Relaxed surfaces of HfTi4N4 (I4/m)

Miller indices refer to the conventional cell with roughly a = 6.9 Å, c = 4.3 Å. A slab's termination, or an adsorbate's site, needn't be the most stable one. Unless it was free, the lattice is the bulk crystal's, which may come from another functional.

A (310) slab (5 Hf, 20 N and 20 Ti atoms), relaxed in r2SCAN:
45
Lattice="4.2207 0 0 2.1103 10.8052 0 0 0 23.8696" pbc="T T F"
N 4.221 4.352 7.55
N 4.221 8.599 7.524
N 2.11 10.759 7.514
Hf 4.221 2.139 7.571
N 2.11 6.49 7.627
Ti 2.11 4.513 7.734
Ti 2.11 8.586 7.669
Ti 4.221 10.586 7.748
Ti 4.221 6.522 7.796
N 4.221 2.154 9.69
N 2.11 4.329 9.733
Ti 4.221 4.301 9.672
N 2.11 0.023 9.751
Ti 4.221 0.074 9.755
Ti 2.11 2.171 9.84
N 4.221 6.426 9.817
Hf 4.221 8.614 9.814
Ti 2.11 6.394 9.861
Ti 4.221 10.795 11.777
N 2.11 2.119 11.901
Ti 4.221 2.063 11.906
Hf 2.11 4.322 11.935
N 2.11 10.8 11.866
N 2.11 6.525 11.968
Ti 4.221 6.581 11.964
N 4.221 8.649 12.003
Ti 2.11 8.654 12.093
Ti 2.11 2.251 14.009
Ti 2.11 6.473 14.03
Hf 4.221 0.031 14.056
N 4.221 2.219 14.053
N 2.11 4.316 14.137
N 2.11 8.621 14.118
Ti 4.221 8.57 14.114
Ti 4.221 4.343 14.197
N 4.221 6.491 14.18
Ti 4.221 2.122 16.074
Ti 2.11 4.131 16.135
Ti 2.11 8.863 16.122
Ti 2.11 0.058 16.2
N 2.11 2.154 16.242
N 4.221 0.046 16.346
N 4.221 4.292 16.32
Hf 4.221 6.505 16.298
N 4.221 8.69 16.356

A (001) slab (5 Hf, 20 N and 20 Ti atoms), relaxed in r2SCAN:
45
Lattice="6.8338 0 0 0 6.8338 0 0 0 23.4413" pbc="T T F"
N 4.742 0.732 7.397
N 0.732 2.092 7.397
N 6.102 4.742 7.397
N 2.092 6.102 7.397
Hf 0 0 7.502
Ti 2.659 1.23 7.606
Ti 5.604 2.659 7.606
Ti 1.23 4.175 7.606
Ti 4.175 5.604 7.606
Ti 4.71 0.716 9.612
N 2.723 1.328 9.624
Ti 0.716 2.124 9.612
N 5.506 2.723 9.624
Hf 3.417 3.417 9.63
N 1.328 4.111 9.624
Ti 6.118 4.71 9.612
N 4.111 5.506 9.624
Ti 2.124 6.118 9.612
Hf 0 0 11.721
N 4.746 0.711 11.721
Ti 2.675 1.25 11.721
N 0.711 2.088 11.721
Ti 5.584 2.675 11.721
Ti 1.25 4.158 11.721
N 6.123 4.746 11.721
Ti 4.158 5.584 11.721
N 2.088 6.123 11.721
Ti 4.71 0.716 13.829
N 2.723 1.328 13.818
Ti 0.716 2.124 13.829
N 5.506 2.723 13.818
Hf 3.417 3.417 13.811
N 1.328 4.111 13.818
Ti 6.118 4.71 13.829
N 4.111 5.506 13.818
Ti 2.124 6.118 13.829
Ti 2.659 1.23 15.835
Ti 5.604 2.659 15.835
Ti 1.23 4.175 15.835
Ti 4.175 5.604 15.835
Hf 0 0 15.939
N 4.742 0.732 16.044
N 0.732 2.092 16.044
N 6.102 4.742 16.044
N 2.092 6.102 16.044

A (100) slab (8 Hf, 32 N and 32 Ti atoms), relaxed in r2SCAN:
72
Lattice="4.2207 0 0 0 13.6676 0 0 0 28.6676" pbc="T T F"
Hf 0 13.459 7.511
N 0 4.587 8.189
N 0 11.547 8.159
Ti 2.11 4.533 8.351
Ti 2.11 11.476 8.441
Ti 0 2.644 8.792
N 2.11 2.695 8.829
N 2.11 9.497 8.779
Ti 0 9.549 8.945
N 0 0.632 9.473
N 0 7.573 9.545
Ti 2.11 0.745 9.583
Ti 2.11 7.669 9.666
Ti 0 5.643 10.009
N 2.11 5.501 10.122
Ti 0 12.391 10.235
N 2.11 12.328 10.262
Hf 2.11 3.386 10.944
Hf 2.11 10.246 10.966
Ti 0 1.282 11.627
N 2.11 1.312 11.618
N 2.11 8.14 11.613
Ti 0 8.101 11.682
Ti 2.11 6.073 12.111
N 0 6.123 12.217
Ti 2.11 12.955 12.174
N 0 12.981 12.271
N 2.11 4.122 12.999
N 2.11 10.955 13.021
Ti 0 4.152 13.061
Ti 0 10.991 13.102
N 0 2.073 13.635
Ti 2.11 2.165 13.609
N 0 8.909 13.629
Ti 2.11 8.974 13.602
Hf 0 0.01 14.345
Hf 0 6.824 14.323
N 0 4.76 15.032
N 0 11.592 15.039
Ti 2.11 4.669 15.059
Ti 2.11 11.527 15.065
Ti 0 2.682 15.606
Ti 0 9.51 15.566
N 2.11 9.546 15.647
N 2.11 2.711 15.668
N 0 7.521 16.397
N 0 0.711 16.451
Ti 2.11 7.546 16.493
Ti 2.11 0.761 16.557
N 2.11 5.522 17.05
Ti 0 5.552 17.041
Ti 0 12.4 16.985
N 2.11 12.362 17.054
Hf 2.11 3.448 17.724
Hf 2.11 10.256 17.701
Ti 0 8.11 18.433
N 2.11 8.173 18.406
N 2.11 1.333 18.546
Ti 0 1.191 18.659
Ti 2.11 12.833 19.001
Ti 2.11 6.089 19.084
N 0 12.929 19.123
N 0 6.202 19.194
Ti 0 10.952 19.723
N 2.11 4.138 19.838
Ti 0 4.19 19.876
N 2.11 11.004 19.889
Ti 2.11 9.026 20.227
Ti 2.11 2.301 20.317
N 0 2.247 20.478
N 0 8.954 20.509
Hf 0 7.043 21.156

A (110) slab (3 Hf, 12 N and 12 Ti atoms), relaxed in r2SCAN with the first 9 atoms held:
27
Lattice="4.2207 0 0 2.1103 4.8322 0 0 0 28.5187" pbc="T T F"
Hf 2.11 0 12.332
N 2.11 1.97 13.31
Ti 4.221 2.039 13.339
N 4.221 3.854 14.302
Ti 2.11 3.825 14.371
Ti 2.11 1.007 15.126
N 4.221 0.978 15.194
Ti 4.221 2.793 16.158
N 2.11 2.862 16.187
Hf 4.221 0.146 7.537
N 4.221 1.926 8.451
Ti 2.11 1.93 8.663
N 2.11 3.859 9.358
Ti 4.221 3.762 9.511
Ti 4.221 0.945 10.341
N 2.11 0.978 10.387
Ti 2.11 2.822 11.358
N 4.221 2.856 11.356
Hf 2.11 4.824 17.177
Ti 2.11 2.084 18.113
N 4.221 1.974 18.153
N 2.11 3.852 19.192
Ti 4.221 3.884 19.327
Ti 4.221 1.04 19.892
N 2.11 0.994 20.036
Ti 2.11 2.704 20.846
N 4.221 2.744 21.02

A (100) slab (4 Hf, 16 N and 16 Ti atoms), relaxed in r2SCAN with the first 15 atoms held:
36
Lattice="4.2207 0 0 0 6.8338 0 0 0 27.966" pbc="T T F"
Ti 0 1.263 11.647
N 2.11 1.332 11.618
N 0 6.132 12.249
Ti 2.11 6.104 12.18
N 2.11 4.118 13.002
Ti 0 4.147 13.07
N 0 2.085 13.632
Ti 2.11 2.154 13.604
Hf 0 0 14.334
N 0 4.749 15.035
Ti 2.11 4.68 15.063
Ti 0 2.687 15.597
N 2.11 2.715 15.666
N 0 0.702 16.418
Ti 2.11 0.73 16.487
Hf 0 6.674 7.509
N 0 4.741 8.124
Ti 2.11 4.687 8.42
Ti 0 2.72 8.787
N 2.11 2.744 8.832
N 0 0.669 9.476
Ti 2.11 0.791 9.564
N 2.11 5.49 10.245
Ti 0 5.583 10.227
Hf 2.11 3.392 10.955
N 2.11 5.513 17.035
Ti 0 5.556 16.98
Hf 2.11 3.408 17.721
N 2.11 1.306 18.496
Ti 0 1.208 18.617
Ti 2.11 6.039 18.961
N 0 6.123 19.09
Ti 0 4.167 19.732
N 2.11 4.208 19.879
Ti 2.11 2.322 20.278
N 0 2.246 20.437

A (101) slab (3 Hf, 12 N and 12 Ti atoms), relaxed in r2SCAN:
27
Lattice="5.2729 0 0 0.8446 5.2049 0 0 0 25.0061" pbc="T T F"
Ti 5.297 2.856 7.708
N 4.412 4.612 7.876
Ti 2.703 1.233 8.312
N 1.731 3.244 8.505
Hf 0.057 0.063 8.824
N 4.381 2.001 9.257
Ti 3.37 3.845 9.5
N 1.831 0.63 10.006
Ti 0.92 2.449 10.357
Ti 3.527 1.351 11.07
N 2.63 3.155 11.404
Ti 1.88 5.111 11.821
N 5.319 1.788 12.156
Hf 4.428 3.768 12.503
N 2.693 0.542 12.85
Ti 1.704 2.424 13.185
N 0.954 4.38 13.602
Ti 4.485 0.98 13.936
Ti 2.664 5.087 14.649
N 0.908 1.701 15
Ti 5.487 3.691 15.506
N 3.631 0.329 15.75
Hf 2.683 2.268 16.183
N 1.852 4.292 16.501
Ti 5.31 1.098 16.694
N 4.445 2.923 17.13
Ti 3.56 4.679 17.299
